Relaxed structures from a DFT study of the reaction NH2* → NH2(g) (desorption of a radical) at a surface Si atom at a step's edge on otherwise H-covered 4H-SiC(000-1) with bilayer steps

They can include metastable forms and reference structures, such as a clean host or a free molecule. Learned potentials proposed many of the starting structures, and made any amorphous part.

A slab (C80H73NSi80), relaxed in r2SCAN+rVV10 with the first 96 atoms held:
234
Lattice="12.2996 0 0 0 21.3035 0 0 0 20" pbc="T T F"
H 0 0 6
H 3.075 0 6
H 6.15 0 6
H 9.225 0 6
H 1.537 2.663 6
H 4.612 2.663 6
H 7.687 2.663 6
H 10.762 2.663 6
H 0 5.326 6
H 3.075 5.326 6
H 6.15 5.326 6
H 9.225 5.326 6
H 1.537 7.989 6
H 4.612 7.989 6
H 7.687 7.989 6
H 10.762 7.989 6
H 0 10.652 6
H 3.075 10.652 6
H 6.15 10.652 6
H 9.225 10.652 6
H 1.537 13.315 6
H 4.612 13.315 6
H 7.687 13.315 6
H 10.762 13.315 6
H 0 15.978 6
H 3.075 15.978 6
H 6.15 15.978 6
H 9.225 15.978 6
H 1.537 18.641 6
H 4.612 18.641 6
H 7.687 18.641 6
H 10.762 18.641 6
Si 0 0 7.49
Si 3.075 0 7.49
Si 6.15 0 7.49
Si 9.225 0 7.49
Si 1.537 2.663 7.49
Si 4.612 2.663 7.49
Si 7.687 2.663 7.49
Si 10.762 2.663 7.49
Si 0 5.326 7.49
Si 3.075 5.326 7.49
Si 6.15 5.326 7.49
Si 9.225 5.326 7.49
Si 1.537 7.989 7.49
Si 4.612 7.989 7.49
Si 7.687 7.989 7.49
Si 10.762 7.989 7.49
Si 0 10.652 7.49
Si 3.075 10.652 7.49
Si 6.15 10.652 7.49
Si 9.225 10.652 7.49
Si 1.537 13.315 7.49
Si 4.612 13.315 7.49
Si 7.687 13.315 7.49
Si 10.762 13.315 7.49
Si 0 15.978 7.49
Si 3.075 15.978 7.49
Si 6.15 15.978 7.49
Si 9.225 15.978 7.49
Si 1.537 18.641 7.49
Si 4.612 18.641 7.49
Si 7.687 18.641 7.49
Si 10.762 18.641 7.49
C 0 1.775 8.117
C 3.075 1.775 8.117
C 6.15 1.775 8.117
C 9.225 1.775 8.117
C 1.537 4.438 8.117
C 4.612 4.438 8.117
C 7.687 4.438 8.117
C 10.762 4.438 8.117
C 0 7.101 8.117
C 3.075 7.101 8.117
C 6.15 7.101 8.117
C 9.225 7.101 8.117
C 1.537 9.764 8.117
C 4.612 9.764 8.117
C 7.687 9.764 8.117
C 10.762 9.764 8.117
C 0 12.427 8.117
C 3.075 12.427 8.117
C 6.15 12.427 8.117
C 9.225 12.427 8.117
C 1.537 15.09 8.117
C 4.612 15.09 8.117
C 7.687 15.09 8.117
C 10.762 15.09 8.117
C 0 17.753 8.117
C 3.075 17.753 8.117
C 6.15 17.753 8.117
C 9.225 17.753 8.117
C 1.537 20.416 8.117
C 4.612 20.416 8.117
C 7.687 20.416 8.117
C 10.762 20.416 8.117
Si 0 1.779 10.002
Si 3.074 1.778 10.002
Si 6.15 1.779 10.002
Si 9.225 1.778 10.002
Si 1.537 4.441 9.998
Si 4.611 4.439 9.995
Si 7.688 4.439 9.995
Si 10.762 4.441 9.998
Si 0 7.104 10
Si 3.073 7.104 9.998
Si 6.15 7.106 10.007
Si 9.226 7.104 9.997
Si 1.537 9.762 9.999
Si 4.618 9.757 10.007
Si 7.681 9.757 10.007
Si 10.762 9.762 9.999
Si 0 12.423 9.998
Si 3.076 12.422 9.998
Si 6.15 12.423 9.997
Si 9.224 12.422 9.998
Si 1.537 15.089 10.008
Si 4.612 15.089 10.008
Si 7.687 15.089 10.008
Si 10.762 15.089 10.008
Si 0 17.747 10.014
Si 3.075 17.747 10.014
Si 6.15 17.747 10.014
Si 9.225 17.747 10.014
Si 1.537 20.422 9.986
Si 4.612 20.422 9.985
Si 7.687 20.422 9.986
Si 10.762 20.422 9.986
C 1.537 0.888 10.59
C 4.612 0.889 10.59
C 7.687 0.889 10.59
C 10.762 0.888 10.59
C 0 3.554 10.591
C 3.074 3.554 10.591
C 6.15 3.555 10.59
C 9.225 3.554 10.591
C 1.537 6.216 10.583
C 4.608 6.212 10.573
C 7.691 6.213 10.574
C 10.763 6.216 10.582
C 0 8.875 10.632
C 3.074 8.874 10.631
C 9.226 8.874 10.631
C 1.537 11.534 10.63
C 4.613 11.535 10.627
C 7.687 11.535 10.627
C 10.762 11.534 10.63
C 0 14.195 10.629
C 3.075 14.195 10.628
C 6.15 14.196 10.628
C 9.225 14.195 10.628
C 0 19.537 10.567
C 3.075 19.537 10.567
C 6.15 19.537 10.567
C 9.225 19.537 10.567
C 6.15 8.868 10.666
C 1.537 16.867 10.664
C 4.612 16.867 10.664
C 7.687 16.867 10.664
C 10.762 16.867 10.664
H 1.537 0.882 11.692
H 4.613 0.882 11.692
H 7.687 0.882 11.692
H 10.762 0.882 11.692
H 0 3.558 11.692
H 3.075 3.557 11.692
H 6.15 3.557 11.691
H 9.225 3.557 11.692
H 1.536 6.201 11.682
H 4.606 6.192 11.67
H 7.697 6.192 11.67
H 10.763 6.201 11.682
H 0 19.585 11.661
H 3.075 19.585 11.661
H 6.149 19.585 11.661
H 9.225 19.585 11.661
Si 0 8.871 12.512
Si 3.074 8.88 12.509
Si 9.225 8.879 12.509
Si 1.537 11.52 12.519
Si 4.611 11.523 12.515
Si 7.688 11.522 12.515
Si 10.762 11.52 12.52
Si 0 14.177 12.517
Si 3.074 14.177 12.516
Si 6.15 14.176 12.517
Si 9.225 14.177 12.516
Si 6.149 8.869 12.576
Si 1.537 16.846 12.565
Si 4.612 16.845 12.565
Si 7.687 16.845 12.565
Si 10.762 16.846 12.565
H 0 7.469 13.039
H 3.071 7.475 13.038
H 9.228 7.474 13.037
C 1.535 9.739 13.121
C 4.604 9.75 13.12
C 7.695 9.749 13.12
C 10.764 9.739 13.121
C 0 12.401 13.117
C 3.074 12.403 13.115
C 6.15 12.4 13.114
C 9.225 12.402 13.115
C 1.537 15.054 13.115
C 4.612 15.053 13.115
C 7.687 15.053 13.115
C 10.762 15.053 13.115
C 0 17.605 13.313
C 3.075 17.604 13.313
C 6.15 17.604 13.313
C 9.225 17.604 13.313
H 0 18.696 13.299
H 3.075 18.695 13.299
H 6.15 18.694 13.298
H 9.224 18.695 13.299
N 6.144 7.382 13.451
H 5.302 6.844 13.576
H 6.969 6.816 13.557
H 1.538 9.742 14.22
H 10.761 9.741 14.22
H 4.594 9.759 14.219
H 7.705 9.757 14.219
H 0 12.408 14.217
H 3.077 12.408 14.215
H 6.15 12.405 14.215
H 9.222 12.408 14.215
H 1.537 15.041 14.216
H 4.612 15.04 14.216
H 7.688 15.04 14.216
H 10.762 15.041 14.216
H 0 17.305 14.37
H 3.075 17.305 14.37
H 6.15 17.305 14.37
H 9.225 17.305 14.37
